Relaxed point defects in Zr3Ag2Zn2 (I4/mmm)

Each is one defect in a periodic cell, named by the atoms that it adds and removes. Nearby atoms may have rearranged, and its site needn't be the most stable one. Unless it was free, the lattice is the bulk crystal's, which may come from another functional.

One Zn vacancy (Ag18Zn17Zr27, net moment 2 μB), relaxed in r2SCAN:
62
Lattice="10.3655 0 0 -5.1828 -5.1828 10.8929 0 -20.731 21.7858" pbc="T T T"
Ag 0 -3.448 6.179
Ag 3.436 -3.436 6.197
Ag 6.93 -3.436 6.197
Zr -1.719 -5.183 7.784
Zr 1.719 -5.183 7.784
Zr 5.183 -5.183 7.81
Zn 3.412 -6.953 9.317
Zn 6.953 -6.953 9.317
Zn 0 -6.942 9.33
Zr 1.668 -8.697 10.876
Zr 8.697 -8.697 10.876
Zr 5.183 -8.635 10.888
Zr -1.731 -5.183 10.888
Zr 1.731 -5.183 10.888
Zr 5.183 -5.183 10.86
Zn -3.425 -6.941 12.431
Zn 3.425 -6.941 12.431
Zn 0 -10.366 12.517
Zn 3.456 -10.366 12.457
Zn 6.91 -10.366 12.457
Zn 0 -6.91 12.457
Zr 1.728 -12.093 14.016
Zr 5.183 -12.096 14.01
Zr 8.638 -12.093 14.016
Zr -1.728 -8.638 14.016
Zr 1.728 -8.638 14.016
Zr 5.183 -8.635 14.01
Ag 0 -13.82 15.623
Ag 3.46 -13.825 15.604
Ag 6.906 -13.825 15.604
Ag -3.455 -10.366 15.623
Ag 0 -10.366 15.65
Ag 3.455 -10.366 15.623
Ag 5.183 -15.548 17.011
Ag 1.734 -15.548 17.072
Ag 8.631 -15.548 17.072
Ag -1.747 -12.112 17.09
Ag 1.747 -12.112 17.09
Ag 5.183 -12.1 17.072
Zr 0 -17.268 18.677
Zr 3.516 -17.215 18.706
Zr 6.849 -17.215 18.706
Zr -3.516 -13.882 18.706
Zr 3.516 -13.882 18.706
Zr 0 -13.829 18.677
Zn 1.771 -18.96 20.21
Zn 5.183 -18.971 20.223
Zn 8.595 -18.96 20.21
Zn -1.76 -15.548 20.223
Zn 1.76 -15.548 20.223
Zr 0 -17.279 21.781
Zr 3.514 -17.217 21.769
Zr 6.851 -17.217 21.769
Zn -1.758 -18.973 23.324
Zn 1.758 -18.973 23.324
Zn 5.183 -19.004 23.35
Zr 0 -20.731 24.817
Zr 3.452 -20.731 24.903
Zr 6.914 -20.731 24.903
Ag -1.723 -22.454 26.497
Ag 1.723 -22.454 26.497
Ag 5.183 -22.459 26.516
